Relaxed point defects in Hf5N4 (R-3m)

Each is one defect in a periodic cell, named by the atoms that it adds and removes. Nearby atoms may have rearranged, and its site needn't be the most stable one. Unless it was free, the lattice is the bulk crystal's, which may come from another functional.

Cu in place of one Hf atom (CuHf44N36), relaxed in r2SCAN:
81
Lattice="-3.1906 3.6842 13.125 -7.9766 -4.6053 13.125 -1.5953 -0.9211 26.2499" pbc="T T T"
Hf -1.589 -0.917 2.697
Hf -3.195 -1.845 5.258
Hf -3.166 0.01 7.884
N -3.166 -1.828 9.242
N -1.64 0.949 9.292
Hf -1.566 -0.904 10.448
N -4.785 -2.762 11.829
N -3.199 -0.001 11.82
Hf -7.974 -4.604 13.139
Hf -3.178 -1.835 13.12
N -6.37 -3.678 14.435
N -4.78 -0.931 14.436
N -1.612 -0.931 14.442
N -3.19 1.835 14.436
Hf -7.976 -2.77 15.796
Hf -4.787 -2.764 15.8
Hf -6.384 0.002 15.791
Hf -3.185 -0.001 15.797
N -6.377 -1.838 17.01
N -3.192 -1.843 17.002
N -4.787 0.912 17.012
N -7.971 -4.602 17.062
Hf -6.369 -3.677 18.366
Hf -4.78 -0.921 18.407
Hf -1.603 -0.926 18.407
Hf -3.194 1.828 18.367
Cu -7.971 -4.602 20.397
Hf -9.572 -1.87 21.011
Hf -6.386 -1.868 21.011
Hf -3.191 -1.842 21.005
Hf -4.765 0.937 21.009
N -6.339 -3.66 22.414
N -7.978 -0.95 22.363
N -4.782 -0.925 22.372
N -1.6 -0.924 22.372
N -3.189 1.789 22.417
Hf -7.973 -2.793 23.584
Hf -4.759 -2.748 23.622
Hf -6.383 0 23.567
Hf -3.192 -0.035 23.622
N -7.98 -4.607 24.918
N -9.583 -1.833 24.943
N -6.376 -1.831 24.943
N -4.791 0.914 24.945
N -3.187 -1.84 24.996
Hf -6.401 -3.696 26.247
Hf -9.544 -3.693 26.251
Hf -7.98 -0.937 26.251
Hf -4.785 -0.929 26.263
N -4.787 -2.764 27.566
N -7.975 -2.75 27.571
N -6.387 0.01 27.561
N -3.196 0.004 27.561
Hf -7.98 -4.607 28.894
Hf -9.578 -1.839 28.921
Hf -6.381 -1.845 28.916
Hf -4.784 0.926 28.922
N -9.567 -3.688 30.139
N -6.383 -3.685 30.13
N -7.971 -0.919 30.135
N -4.794 -0.918 30.137
Hf -7.97 -2.768 31.504
Hf -6.378 0.005 31.532
Hf -3.205 0.004 31.492
Hf -9.596 -3.67 34.136
Hf -6.381 -3.684 34.109
Hf -8.001 -0.912 34.136
N -8.002 -2.75 35.488
N -6.383 0.005 35.497
Hf -7.975 -4.604 36.694
Hf -9.596 -1.824 36.709
Hf -6.383 -1.844 36.692
Hf -4.817 0.937 36.747
N -9.569 -3.698 38.068
N -7.965 -0.922 38.068
Hf -7.992 -2.758 39.376
Hf -11.161 -2.735 39.376
Hf -6.388 0.005 39.388
N -9.559 -1.848 40.696
N -11.169 -2.757 43.264
Hf -9.573 -1.834 44.629

Cu in place of one N atom (CuHf45N35), relaxed in r2SCAN:
81
Lattice="-3.1906 3.6842 13.125 -7.9766 -4.6053 13.125 -1.5953 -0.9211 26.2499" pbc="T T T"
Hf -0.003 -0.002 0.029
Hf -3.166 -1.828 5.258
Hf -3.2 -0.009 7.894
N -1.587 0.914 9.242
N -3.192 -1.843 9.258
Hf -1.588 -0.917 10.448
N -4.775 -2.757 11.814
N -3.188 -0.013 11.809
Hf -6.394 -1.868 13.125
Hf -3.193 -1.843 13.122
Hf -4.77 0.948 13.123
Hf -1.609 0.944 13.121
N -6.353 -3.668 14.425
N -4.789 -0.919 14.407
N -1.592 -0.919 14.407
N -3.191 1.808 14.425
Hf -4.793 -2.767 15.78
Hf -6.376 -0.005 15.783
Hf -3.192 0.005 15.776
N -6.363 -1.801 16.998
N -3.191 -1.842 16.96
N -4.814 0.886 16.996
Cu -7.977 -4.606 17.446
Hf -6.125 -3.536 18.449
Hf -7.976 -0.947 18.384
Hf -4.754 -0.941 18.385
Hf -1.626 -0.939 18.384
Hf -3.189 1.542 18.447
Hf -7.982 -4.609 20.927
Hf -9.567 -1.831 21.021
Hf -6.383 -1.832 21.029
Hf -3.187 -1.84 20.968
Hf -4.799 0.918 21.018
N -6.394 -3.692 22.357
N -7.979 -0.916 22.373
N -4.779 -0.919 22.366
N -1.597 -0.922 22.366
N -3.193 1.852 22.367
Hf -7.974 -2.769 23.565
Hf -4.781 -2.76 23.562
Hf -6.384 -0.002 23.586
Hf -3.187 -0.006 23.586
N -7.98 -4.607 24.94
N -9.57 -1.843 24.923
N -6.382 -1.84 24.941
N -3.192 -1.843 24.921
N -4.796 0.93 24.934
Hf -6.384 -3.686 26.233
Hf -4.755 -0.92 26.248
Hf -3.178 1.819 26.246
Hf -8.006 -0.919 26.25
N -7.947 -2.779 27.532
N -4.816 -2.78 27.533
N -6.381 -0.004 27.532
N -3.221 0.017 27.55
Hf -9.544 -1.861 28.834
Hf -3.22 -1.859 28.834
Hf -7.983 -4.609 28.908
Hf -6.383 -1.835 28.908
Hf -4.782 0.917 28.901
N -9.545 -3.722 30.12
N -6.38 -3.684 30.128
N -7.932 -0.926 30.123
N -4.831 -0.927 30.121
Hf -7.998 -2.75 31.509
Hf -6.382 0.038 31.51
Hf -3.45 0.151 31.572
Hf -9.56 -3.685 34.146
Hf -6.377 -3.682 34.114
Hf -7.968 -0.928 34.154
N -7.973 -2.768 35.498
N -6.376 0.005 35.491
Hf -7.973 -4.603 36.72
Hf -9.576 -1.837 36.69
Hf -6.384 -1.843 36.711
Hf -4.789 0.927 36.711
N -9.572 -3.682 38.048
N -7.975 -0.923 38.066
N -9.571 -1.808 40.657
Hf -9.575 -3.651 41.959
N -11.186 -2.721 43.245

Cd in place of one Hf atom (CdHf44N36), relaxed in r2SCAN:
81
Lattice="-3.1906 3.6842 13.125 -7.9766 -4.6053 13.125 -1.5953 -0.9211 26.2499" pbc="T T T"
Hf -1.582 -0.913 2.693
Hf -3.185 0.014 7.881
N -3.168 -1.829 9.244
N -1.637 0.949 9.305
Hf -1.575 -0.91 10.461
N -4.784 -2.762 11.829
N -3.199 -0.001 11.823
Hf -7.97 -4.601 13.138
Hf -3.18 -1.836 13.119
N -6.367 -3.676 14.431
N -4.78 -0.929 14.43
N -1.612 -0.931 14.435
N -3.192 1.833 14.428
Hf -7.976 -2.778 15.794
Hf -4.785 -2.763 15.788
Hf -6.382 0 15.788
Hf -3.186 -0.002 15.787
N -6.379 -1.831 17.002
N -3.192 -1.843 16.991
N -4.796 0.91 17.003
N -7.971 -4.602 17.085
Hf -6.334 -3.657 18.327
Hf -3.194 1.785 18.324
Hf -4.778 -0.924 18.4
Hf -1.606 -0.927 18.402
Cd -7.977 -4.605 20.549
Hf -6.372 -1.855 21.009
Hf -3.191 -1.842 21
Hf -4.771 0.919 21.006
N -6.34 -3.66 22.428
N -7.979 -0.949 22.367
N -4.779 -0.926 22.376
N -1.601 -0.925 22.377
N -3.187 1.792 22.43
Hf -7.972 -2.782 23.603
Hf -4.762 -2.749 23.623
Hf -6.384 0 23.567
Hf -3.192 -0.032 23.62
N -7.983 -4.609 24.921
N -9.585 -1.832 24.944
N -6.374 -1.829 24.945
N -4.791 0.914 24.948
N -3.185 -1.839 24.995
Hf -6.4 -3.695 26.247
Hf -9.542 -3.69 26.252
Hf -7.98 -0.94 26.25
Hf -4.788 -0.93 26.26
N -7.976 -2.751 27.572
N -4.785 -2.762 27.565
N -6.385 0.009 27.555
N -3.199 0.003 27.553
Hf -7.982 -4.608 28.895
Hf -9.584 -1.834 28.919
Hf -6.382 -1.843 28.913
Hf -4.786 0.926 28.912
N -9.559 -3.69 30.13
N -6.382 -3.685 30.127
N -7.966 -0.924 30.127
N -4.8 -0.924 30.128
Hf -3.241 0.026 31.449
Hf -7.964 -2.771 31.507
Hf -4.796 -2.769 31.508
Hf -6.38 0.008 31.525
Hf -9.591 -3.688 34.132
Hf -6.381 -3.684 34.118
Hf -7.983 -0.907 34.134
N -8.001 -2.751 35.491
N -6.382 0.009 35.501
Hf -7.974 -4.604 36.696
Hf -9.586 -1.828 36.728
Hf -6.383 -1.844 36.692
Hf -4.815 0.936 36.745
N -9.569 -3.701 38.069
N -7.961 -0.922 38.07
Hf -7.995 -2.757 39.375
Hf -11.157 -2.735 39.377
Hf -6.39 0.003 39.385
N -9.561 -1.848 40.697
N -11.166 -2.749 43.255
Hf -9.573 -1.828 44.632
Hf -11.18 -2.778 47.257

Cd in place of one N atom (CdHf45N35), relaxed in r2SCAN:
81
Lattice="-3.1906 3.6842 13.125 -7.9766 -4.6053 13.125 -1.5953 -0.9211 26.2499" pbc="T T T"
Hf -0.002 -0.001 0.021
Hf -3.15 -1.819 5.252
Hf -3.203 -0.018 7.915
N -3.196 -1.845 9.266
N -1.587 0.914 9.25
Hf -1.587 -0.916 10.449
N -4.771 -2.755 11.813
N -3.186 -0.016 11.806
Hf -6.396 -1.871 13.121
Hf -3.194 -1.844 13.118
Hf -1.609 0.947 13.119
N -6.351 -3.667 14.42
N -4.787 -0.919 14.399
N -1.596 -0.921 14.399
N -3.192 1.805 14.418
Hf -4.793 -2.767 15.774
Hf -6.38 -0.004 15.773
Hf -3.191 0.006 15.769
N -3.191 -1.842 16.943
N -6.363 -1.806 16.987
N -4.81 0.887 16.984
Cd -7.976 -4.605 17.575
Hf -7.976 -0.964 18.379
Hf -4.755 -0.939 18.362
Hf -1.625 -0.938 18.361
Hf -5.99 -3.458 18.542
Hf -3.188 1.387 18.537
Hf -7.984 -4.61 20.933
Hf -3.19 -1.842 20.939
Hf -9.563 -1.825 21.046
Hf -4.808 0.919 21.04
Hf -6.386 -1.825 21.056
N -6.394 -3.691 22.364
N -7.979 -0.911 22.38
N -4.775 -0.921 22.357
N -1.6 -0.924 22.356
N -3.193 1.853 22.375
Hf -7.973 -2.77 23.566
Hf -4.778 -2.758 23.559
Hf -6.387 -0.001 23.588
Hf -3.187 -0.009 23.58
N -7.982 -4.608 24.935
N -9.572 -1.846 24.917
N -6.381 -1.839 24.937
N -3.19 -1.842 24.917
N -4.797 0.932 24.931
Hf -6.383 -3.685 26.227
Hf -8.009 -0.92 26.246
Hf -4.753 -0.921 26.243
Hf -3.175 1.817 26.244
N -7.934 -2.787 27.52
N -4.828 -2.787 27.519
N -6.38 -0.002 27.524
N -3.224 0.017 27.543
Hf -9.512 -1.88 28.779
Hf -3.252 -1.878 28.78
Hf -7.979 -4.607 28.899
Hf -6.384 -1.839 28.898
Hf -4.781 0.918 28.894
N -9.549 -3.719 30.108
N -6.38 -3.684 30.132
N -7.936 -0.923 30.112
N -4.827 -0.925 30.109
Hf -8.013 -2.741 31.504
Hf -6.382 0.036 31.487
Hf -3.584 0.229 31.662
Hf -6.377 -3.682 34.113
Hf -9.553 -3.685 34.171
Hf -7.964 -0.934 34.18
N -7.969 -2.77 35.505
N -6.376 0.009 35.482
Hf -7.971 -4.602 36.724
Hf -9.576 -1.836 36.691
Hf -6.385 -1.846 36.713
Hf -4.792 0.929 36.705
N -9.575 -3.682 38.042
N -7.974 -0.923 38.062
Hf -6.365 0.028 39.367
N -9.571 -1.793 40.645
Hf -9.575 -3.613 41.904
N -11.186 -2.726 43.233

Sb in place of one Hf atom (Hf44N36Sb), relaxed in r2SCAN:
81
Lattice="-3.1906 3.6842 13.125 -7.9766 -4.6053 13.125 -1.5953 -0.9211 26.2499" pbc="T T T"
Hf -1.599 -0.923 2.66
Hf -3.142 0.016 7.9
N -3.18 -1.836 9.245
N -1.69 0.974 9.384
Hf -1.579 -0.912 10.461
N -4.788 -2.764 11.825
N -3.193 -0.008 11.834
Hf -7.976 -4.605 13.143
Hf -3.189 -1.841 13.128
Hf -4.79 0.924 13.142
N -6.367 -3.676 14.426
N -4.784 -0.93 14.43
N -1.595 -0.921 14.428
N -3.186 1.836 14.436
Hf -7.972 -2.758 15.769
Hf -4.775 -2.757 15.785
Hf -6.376 -0.002 15.785
Hf -3.187 -0.013 15.78
N -7.973 -4.603 16.964
N -6.377 -1.831 16.998
N -3.188 -1.841 17.013
N -4.79 0.915 16.998
Hf -6.34 -3.661 18.276
Hf -3.187 1.8 18.279
Hf -4.779 -0.919 18.411
Hf -1.597 -0.922 18.416
Sb -7.975 -4.605 20.36
Hf -9.567 -1.899 21.029
Hf -6.397 -1.896 21.026
Hf -3.194 -1.844 21.031
Hf -4.748 0.955 21.025
N -7.979 -0.937 22.367
N -4.796 -0.92 22.375
N -1.594 -0.92 22.375
N -6.291 -3.632 22.509
N -3.192 1.734 22.509
Hf -7.976 -2.783 23.593
Hf -6.382 -0.002 23.579
Hf -4.747 -2.741 23.653
Hf -3.194 -0.05 23.652
N -7.979 -4.606 24.944
N -9.573 -1.836 24.955
N -6.385 -1.836 24.955
N -3.19 -1.842 25.019
N -4.795 0.923 24.959
Hf -9.564 -3.687 26.253
Hf -6.384 -3.686 26.256
Hf -7.975 -0.924 26.25
Hf -4.785 -0.926 26.267
N -7.976 -2.761 27.558
N -4.788 -2.764 27.569
N -6.388 0.006 27.555
N -3.194 0.007 27.56
Hf -7.981 -4.608 28.904
Hf -9.565 -1.841 28.894
Hf -6.38 -1.836 28.91
Hf -4.795 0.931 28.905
N -9.562 -3.69 30.122
N -6.379 -3.683 30.123
N -7.965 -0.923 30.123
N -4.793 -0.921 30.123
Hf -3.225 0.025 31.404
Hf -7.962 -2.769 31.483
Hf -4.795 -2.768 31.486
Hf -6.376 0.005 31.536
Hf -6.385 -3.686 34.11
Hf -9.619 -3.651 34.154
Hf -8.031 -0.908 34.151
N -7.991 -2.758 35.492
N -6.386 -0.009 35.5
Hf -7.98 -4.607 36.702
Hf -9.589 -1.832 36.718
Hf -6.383 -1.842 36.704
Hf -4.831 0.944 36.776
N -9.567 -3.689 38.08
N -7.973 -0.927 38.08
Hf -11.165 -2.755 39.378
Hf -7.979 -2.761 39.375
N -9.569 -1.843 40.683
N -11.167 -2.751 43.247
Hf -9.57 -1.827 44.608

Sb in place of one N atom (Hf45N35Sb), relaxed in r2SCAN:
81
Lattice="-3.1906 3.6842 13.125 -7.9766 -4.6053 13.125 -1.5953 -0.9211 26.2499" pbc="T T T"
Hf -3.185 -1.839 5.26
Hf -3.204 -0.025 7.916
N -3.201 -1.848 9.27
N -1.586 0.914 9.252
Hf -1.588 -0.917 10.45
N -4.769 -2.753 11.812
N -3.186 -0.015 11.809
Hf -7.975 -4.605 13.138
Hf -3.198 -1.846 13.113
N -6.35 -3.666 14.418
N -4.781 -0.919 14.4
N -1.6 -0.924 14.4
N -3.195 1.803 14.409
Hf -4.793 -2.767 15.774
Hf -6.383 0.001 15.761
Hf -3.187 0.009 15.768
N -3.19 -1.842 16.941
N -6.374 -1.799 16.988
N -4.818 0.895 16.983
Sb -7.971 -4.602 17.557
Hf -4.759 -0.933 18.342
Hf -1.617 -0.934 18.341
Hf -7.973 -0.921 18.39
Hf -5.956 -3.439 18.582
Hf -3.187 1.357 18.572
Hf -7.985 -4.61 20.944
Hf -3.197 -1.846 20.929
Hf -9.56 -1.823 21.049
Hf -4.815 0.922 21.041
Hf -6.397 -1.823 21.06
N -6.398 -3.694 22.367
N -7.984 -0.91 22.387
N -4.777 -0.923 22.351
N -1.602 -0.925 22.353
N -3.192 1.853 22.377
Hf -7.973 -2.772 23.578
Hf -4.778 -2.759 23.563
Hf -6.386 -0.003 23.589
Hf -3.19 -0.014 23.577
N -7.987 -4.611 24.926
N -9.58 -1.849 24.918
N -6.383 -1.836 24.931
N -3.185 -1.839 24.918
N -4.797 0.933 24.934
Hf -9.575 -3.66 26.241
Hf -6.383 -3.685 26.218
Hf -8.005 -0.922 26.242
Hf -4.761 -0.929 26.234
N -7.931 -2.788 27.521
N -4.824 -2.785 27.518
N -6.377 0.003 27.525
N -3.226 0.016 27.534
Hf -9.502 -1.883 28.778
Hf -3.259 -1.881 28.783
Hf -7.972 -4.602 28.893
Hf -6.381 -1.844 28.886
Hf -4.777 0.92 28.893
N -9.537 -3.709 30.11
N -6.379 -3.683 30.116
N -7.936 -0.936 30.113
N -4.824 -0.936 30.108
Hf -7.974 -2.76 31.515
Hf -6.378 0.029 31.467
Hf -3.609 0.245 31.697
Hf -6.38 -3.684 34.11
Hf -9.55 -3.684 34.174
Hf -7.968 -0.944 34.185
N -7.97 -2.775 35.512
N -6.378 0.009 35.476
Hf -7.973 -4.603 36.733
Hf -9.578 -1.835 36.703
Hf -6.387 -1.845 36.714
Hf -4.798 0.929 36.702
N -9.582 -3.688 38.043
N -7.972 -0.925 38.056
Hf -11.148 -2.778 39.366
Hf -7.991 -2.788 39.367
Hf -6.376 0.025 39.359
N -9.57 -1.791 40.646
Hf -9.573 -3.603 41.903
N -11.171 -2.72 43.235

Nb in place of one Hf atom (Hf44N36Nb), relaxed in r2SCAN:
81
Lattice="-3.1906 3.6842 13.125 -7.9766 -4.6053 13.125 -1.5953 -0.9211 26.2499" pbc="T T T"
Hf -1.596 -0.921 2.656
Hf -3.191 -1.842 5.259
Hf -1.584 0.915 5.28
Hf -3.181 -0.008 7.87
N -3.19 -1.842 9.244
N -1.616 0.933 9.237
Hf -1.582 -0.913 10.434
N -4.783 -2.761 11.819
N -3.184 -0.01 11.813
Hf -6.383 -1.847 13.126
Hf -3.195 -1.845 13.124
N -6.38 -3.683 14.436
N -4.782 -0.924 14.431
N -1.595 -0.921 14.427
N -3.183 1.834 14.445
Hf -7.975 -2.763 15.789
Hf -4.789 -2.765 15.807
Hf -6.38 -0.001 15.786
Hf -3.191 0.001 15.798
N -7.98 -4.607 17.023
N -6.382 -1.843 17.011
N -3.19 -1.842 17.01
N -4.784 0.927 17.008
Hf -6.394 -3.691 18.405
Hf -7.978 -0.92 18.381
Hf -4.787 -0.92 18.388
Hf -1.593 -0.92 18.384
Hf -3.191 1.855 18.405
Nb -7.978 -4.606 20.999
Hf -9.56 -1.848 20.996
Hf -6.392 -1.847 20.998
Hf -3.189 -1.841 20.981
Hf -4.788 0.934 20.995
N -6.362 -3.673 22.362
N -7.978 -0.922 22.367
N -4.789 -0.92 22.361
N -1.592 -0.919 22.359
N -3.191 1.819 22.362
Hf -7.976 -2.778 23.562
Hf -4.777 -2.758 23.591
Hf -6.383 0 23.588
Hf -3.19 -0.011 23.593
N -7.979 -4.607 24.938
N -9.565 -1.843 24.934
N -6.39 -1.841 24.935
N -3.189 -1.841 24.92
N -4.791 0.931 24.938
Hf -9.576 -3.675 26.245
Hf -6.374 -3.68 26.245
Hf -4.767 -0.936 26.249
Hf -7.981 -0.92 26.251
Hf -1.61 -0.93 26.252
N -7.976 -2.769 27.558
N -4.794 -2.768 27.571
N -6.381 0.005 27.556
N -3.194 0.011 27.57
Hf -7.977 -4.605 28.918
Hf -9.571 -1.841 28.914
Hf -6.381 -1.841 28.911
Hf -4.785 0.92 28.923
N -9.575 -3.681 30.133
N -6.378 -3.682 30.126
N -7.978 -0.921 30.136
N -4.78 -0.922 30.133
Hf -7.977 -2.764 31.506
Hf -6.381 -0.001 31.513
Hf -9.571 -3.671 34.121
Hf -6.38 -3.684 34.103
Hf -7.987 -0.928 34.123
N -7.978 -2.763 35.492
N -6.382 -0.003 35.486
Hf -7.976 -4.605 36.717
Hf -9.584 -1.834 36.687
Hf -6.382 -1.844 36.712
Hf -4.795 0.927 36.718
N -9.569 -3.678 38.059
N -7.98 -0.929 38.06
Hf -11.161 -2.771 39.37
Hf -6.385 0.023 39.374
N -9.576 -1.839 40.683
N -11.166 -2.767 43.258

Nb in place of one N atom (Hf45N35Nb), relaxed in r2SCAN:
81
Lattice="-3.1906 3.6842 13.125 -7.9766 -4.6053 13.125 -1.5953 -0.9211 26.2499" pbc="T T T"
Hf -1.557 -0.899 2.685
Hf -3.155 -1.821 5.235
Hf -3.207 -0.024 7.893
N -1.612 0.94 9.236
N -3.199 -1.847 9.253
Hf -1.597 -0.922 10.452
N -4.784 -2.762 11.812
N -3.192 -0.003 11.809
Hf -3.19 -1.842 13.088
Hf -7.976 -4.605 13.177
N -6.36 -3.672 14.407
N -4.783 -0.923 14.378
N -1.599 -0.923 14.381
N -3.19 1.818 14.407
Hf -4.779 -2.759 15.703
Hf -3.191 -0.01 15.704
Hf -7.977 -2.815 15.82
N -6.346 -1.763 16.935
N -3.192 -1.843 16.906
N -4.838 0.854 16.937
Hf -5.935 -3.427 18.345
Hf -3.191 1.331 18.344
Nb -7.971 -4.602 18.428
Hf -7.977 -0.964 18.357
Hf -4.743 -0.944 18.369
Hf -1.636 -0.945 18.369
Hf -6.39 -1.811 21.021
Hf -3.187 -1.84 20.988
Hf -4.815 0.919 21.018
Hf -7.982 -4.608 21.155
N -6.362 -3.673 22.346
N -7.983 -0.916 22.372
N -4.78 -0.927 22.356
N -1.599 -0.923 22.37
N -3.182 1.818 22.361
Hf -7.969 -2.761 23.604
Hf -4.794 -2.768 23.582
Hf -6.383 -0.005 23.567
Hf -3.192 0.003 23.574
N -7.994 -4.615 24.928
N -9.59 -1.831 24.933
N -6.38 -1.819 24.925
N -3.175 -1.833 24.929
N -4.789 0.922 24.934
Hf -9.554 -3.666 26.242
Hf -6.379 -3.683 26.21
Hf -7.985 -0.948 26.24
Hf -4.778 -0.95 26.239
N -7.996 -2.751 27.544
N -4.769 -2.754 27.544
N -6.381 0.004 27.503
N -3.211 0.013 27.532
Hf -7.966 -4.599 28.844
Hf -6.38 -1.854 28.844
Hf -4.795 0.926 28.829
Hf -9.617 -1.817 28.945
N -9.522 -3.753 30.06
N -6.38 -3.683 30.116
N -7.89 -0.931 30.06
N -4.87 -0.933 30.062
Hf -8.014 -2.742 31.482
Hf -6.379 0.048 31.494
Hf -3.633 0.256 31.468
Hf -9.543 -3.697 34.14
Hf -6.38 -3.684 34.089
Hf -7.954 -0.944 34.146
N -7.976 -2.771 35.497
N -6.383 0.008 35.481
Hf -7.973 -4.603 36.706
Hf -9.566 -1.837 36.729
Hf -6.386 -1.841 36.692
Hf -4.784 0.919 36.699
N -7.956 -0.931 38.05
N -9.571 -3.706 38.058
Hf -11.143 -2.756 39.367
Hf -8.004 -2.757 39.365
Hf -6.402 0.022 39.364
N -9.571 -1.865 40.669
Hf -7.986 -0.914 41.969
N -11.201 -2.686 43.185
Hf -11.164 -2.731 47.265

W in place of one Hf atom (Hf44N36W), relaxed in r2SCAN:
81
Lattice="-3.1906 3.6842 13.125 -7.9766 -4.6053 13.125 -1.5953 -0.9211 26.2499" pbc="T T T"
Hf -1.594 -0.92 2.668
Hf -1.568 0.907 5.315
Hf -3.162 -0.017 7.872
N -3.189 -1.841 9.239
N -1.6 0.924 9.231
Hf -1.581 -0.913 10.436
N -4.782 -2.761 11.818
N -3.183 -0.009 11.812
Hf -6.384 -1.848 13.126
Hf -3.198 -1.846 13.123
N -6.38 -3.684 14.441
N -4.779 -0.924 14.431
N -1.598 -0.922 14.427
N -3.184 1.835 14.448
Hf -7.974 -2.763 15.794
Hf -4.788 -2.765 15.812
Hf -6.38 0 15.779
Hf -3.19 0.002 15.804
N -7.979 -4.607 17.044
N -6.38 -1.847 17.015
N -3.191 -1.843 17.018
N -4.78 0.928 17.012
Hf -6.407 -3.699 18.441
Hf -4.79 -0.915 18.387
Hf -1.588 -0.917 18.38
Hf -3.19 1.873 18.44
W -7.983 -4.609 21
Hf -9.546 -1.861 20.998
Hf -6.41 -1.86 20.999
Hf -3.19 -1.842 20.981
Hf -4.786 0.954 20.997
N -4.795 -0.918 22.347
N -1.587 -0.916 22.344
N -6.379 -3.683 22.354
N -7.978 -0.925 22.362
N -3.19 1.837 22.356
Hf -7.975 -2.779 23.568
Hf -4.773 -2.756 23.587
Hf -6.384 -0.001 23.583
Hf -3.19 -0.016 23.589
N -7.981 -4.608 24.933
N -9.568 -1.844 24.93
N -6.389 -1.841 24.931
N -3.188 -1.841 24.907
N -4.79 0.932 24.937
Hf -9.571 -3.674 26.244
Hf -6.376 -3.681 26.241
Hf -4.766 -0.94 26.245
Hf -1.611 -0.93 26.25
Hf -7.983 -0.92 26.251
N -7.976 -2.767 27.559
N -4.79 -2.766 27.572
N -6.38 0.007 27.556
N -3.194 0.009 27.573
Hf -7.976 -4.605 28.915
Hf -9.571 -1.84 28.919
Hf -6.381 -1.841 28.904
Hf -4.784 0.92 28.929
N -9.579 -3.679 30.138
N -6.376 -3.681 30.119
N -7.98 -0.917 30.14
N -4.777 -0.919 30.137
Hf -7.971 -2.767 31.491
Hf -4.789 -2.765 31.494
Hf -6.378 -0.007 31.512
Hf -9.575 -3.652 34.123
Hf -6.38 -3.684 34.089
Hf -8.007 -0.937 34.124
N -7.981 -2.763 35.487
N -6.383 -0.01 35.472
Hf -7.977 -4.605 36.714
Hf -9.585 -1.833 36.693
Hf -6.384 -1.844 36.708
Hf -4.799 0.929 36.714
N -9.572 -3.68 38.055
N -7.98 -0.928 38.056
Hf -11.158 -2.768 39.369
Hf -6.387 0.027 39.37
N -9.575 -1.84 40.684
N -11.166 -2.772 43.263
Hf -9.572 -1.836 44.616

W in place of one N atom (Hf45N35W), relaxed in r2SCAN:
81
Lattice="-3.1906 3.6842 13.125 -7.9766 -4.6053 13.125 -1.5953 -0.9211 26.2499" pbc="T T T"
Hf -1.56 -0.901 2.696
Hf -3.157 -1.823 5.247
N -1.607 0.933 9.215
N -3.198 -1.846 9.258
Hf -1.586 -0.916 10.439
N -4.787 -2.764 11.815
N -3.189 0 11.806
Hf -3.187 -1.84 13.089
Hf -7.979 -4.606 13.181
N -6.364 -3.674 14.422
N -4.786 -0.921 14.383
N -1.595 -0.921 14.387
N -3.19 1.823 14.422
Hf -4.774 -2.756 15.702
Hf -3.189 -0.012 15.701
Hf -7.977 -2.809 15.827
N -6.337 -1.761 16.947
N -3.191 -1.842 16.916
N -4.834 0.848 16.947
W -7.965 -4.599 18.188
Hf -5.932 -3.425 18.366
Hf -7.977 -0.962 18.365
Hf -4.744 -0.942 18.384
Hf -1.632 -0.942 18.381
Hf -3.194 1.336 18.362
Hf -7.986 -4.61 21.015
Hf -6.384 -1.803 21.026
Hf -3.19 -1.842 20.992
Hf -4.82 0.908 21.025
N -6.372 -3.679 22.329
N -3.186 1.826 22.34
N -7.982 -0.918 22.377
N -4.78 -0.928 22.366
N -1.601 -0.925 22.376
Hf -7.971 -2.773 23.581
Hf -4.793 -2.767 23.582
Hf -6.384 -0.004 23.579
Hf -3.192 0.004 23.577
N -7.99 -4.613 24.915
N -9.583 -1.835 24.935
N -6.384 -1.828 24.924
N -3.179 -1.835 24.933
N -4.785 0.922 24.931
Hf -9.554 -3.674 26.242
Hf -6.383 -3.685 26.218
Hf -7.983 -0.944 26.242
Hf -4.779 -0.945 26.242
N -4.764 -2.751 27.546
N -7.999 -2.749 27.548
N -6.382 0 27.508
N -3.207 0.011 27.547
Hf -4.795 0.929 28.826
Hf -7.965 -4.599 28.855
Hf -6.38 -1.856 28.854
Hf -9.612 -1.82 28.952
N -9.526 -3.759 30.072
N -6.38 -3.684 30.135
N -7.884 -0.923 30.072
N -4.873 -0.926 30.072
Hf -8.013 -2.743 31.49
Hf -6.378 0.047 31.509
Hf -3.631 0.25 31.487
Hf -9.54 -3.706 34.149
Hf -6.381 -3.684 34.101
Hf -4.815 -0.944 34.15
Hf -7.944 -0.942 34.151
N -7.977 -2.769 35.502
N -6.384 0.009 35.491
Hf -7.973 -4.603 36.714
Hf -9.578 -1.832 36.706
Hf -6.386 -1.842 36.704
Hf -4.783 0.918 36.701
N -7.966 -0.93 38.049
N -9.572 -3.698 38.06
Hf -11.149 -2.752 39.367
Hf -7.999 -2.757 39.367
Hf -6.399 0.018 39.367
N -9.571 -1.869 40.673
Hf -7.988 -0.913 41.979
N -11.209 -2.686 43.197
Hf -11.17 -2.725 47.274
